Relaxed surfaces of CdInTeSb (Pmn21)

Miller indices refer to the conventional cell with roughly a = 4.6 Å, b = 9.3 Å, c = 6.6 Å. A slab's termination, or an adsorbate's site, needn't be the most stable one. Unless it was free, the lattice is the bulk crystal's, which may come from another functional.

A (010) slab (4 Cd, 4 In, 4 Sb and 4 Te atoms), relaxed in r2SCAN:
16
Lattice="4.626 0 0 0 6.5675 0 0 0 30.6412" pbc="T T F"
Te 0 1.508 7.028
Cd 2.313 2.918 7.771
In 0 0.118 9.519
Sb 2.313 5.063 9.513
Sb 0 1.753 11.836
In 2.313 3.382 11.785
Cd 0 0.043 14.047
Te 2.313 4.928 14.198
Te 0 1.644 16.443
Cd 2.313 3.326 16.594
Sb 2.313 5.037 18.805
In 0 0.098 18.856
Sb 0 1.779 21.128
In 2.313 3.402 21.122
Cd 0 6.202 22.871
Te 2.313 4.792 23.613

A (100) slab (6 Cd, 6 In, 6 Sb and 6 Te atoms), relaxed in r2SCAN:
24
Lattice="6.5675 0 0 0 9.2871 0 0 0 25.9451" pbc="T T F"
Sb 5.137 3.489 6.855
Te 4.833 8.111 7.023
Cd 3.676 1.316 7.777
In 3.66 5.661 7.78
In 6.457 3.557 9.365
Cd 6.427 8.077 9.359
Te 1.479 1.156 9.544
Sb 1.551 5.842 9.592
Sb 4.891 3.44 11.745
Te 4.776 8.132 11.755
Cd 3.162 1.231 11.89
In 3.214 5.709 11.891
In 6.498 3.578 14.054
Cd 6.446 8.056 14.055
Te 1.492 1.155 14.191
Sb 1.608 5.847 14.2
Sb 4.835 3.445 16.353
Te 4.763 8.131 16.401
Cd 3.143 1.21 16.586
In 3.174 5.73 16.58
In 0.376 3.626 18.165
Cd 0.392 7.971 18.169
Te 1.549 1.176 18.922
Sb 1.853 5.798 19.09

A (122) slab (10 Cd, 10 In, 10 Sb and 10 Te atoms), relaxed in r2SCAN with the first 8 atoms held:
40
Lattice="11.3461 0 0 -3.8015 10.7206 0 0 0 23.775" pbc="T T F"
In 3.802 4.265 11.849
Cd -0.012 6.987 11.829
Te 8.473 7.069 11.836
Te 4.686 9.742 11.832
Sb 4.77 1.62 11.897
In 7.589 1.752 11.946
Sb 0.983 4.373 11.939
Cd 7.548 9.789 11.899
Sb 8.36 6.825 6.942
Sb 0.847 4.141 7.021
Te 4.57 9.631 6.979
Te 4.614 1.642 7.059
Cd 7.249 9.241 7.726
Cd 7.321 1.342 7.811
In -0.341 6.587 7.764
In 3.506 4.09 7.878
In 7.629 5.661 9.415
Cd 3.794 8.402 9.388
Te 0.917 0.36 9.512
Cd 3.781 0.447 9.523
Te 0.909 8.43 9.513
Sb 8.569 3.008 9.62
In 0.05 3.106 9.572
Sb 4.798 5.779 9.665
Sb 1.065 0.349 14.148
Te 0.988 8.447 14.083
In 0.016 2.966 14.223
Cd 7.557 5.669 14.217
Te 4.697 5.753 14.151
Sb 8.539 3.034 14.278
In 3.901 0.468 14.366
Cd 3.877 8.537 14.353
Cd -0.292 6.694 15.831
In 7.217 9.481 15.939
Cd 3.642 3.851 15.965
In 7.341 1.231 16.069
Te 0.886 4.289 16.593
Te 8.399 7.006 16.614
Sb 4.662 1.446 16.889
Sb 4.622 9.5 16.9
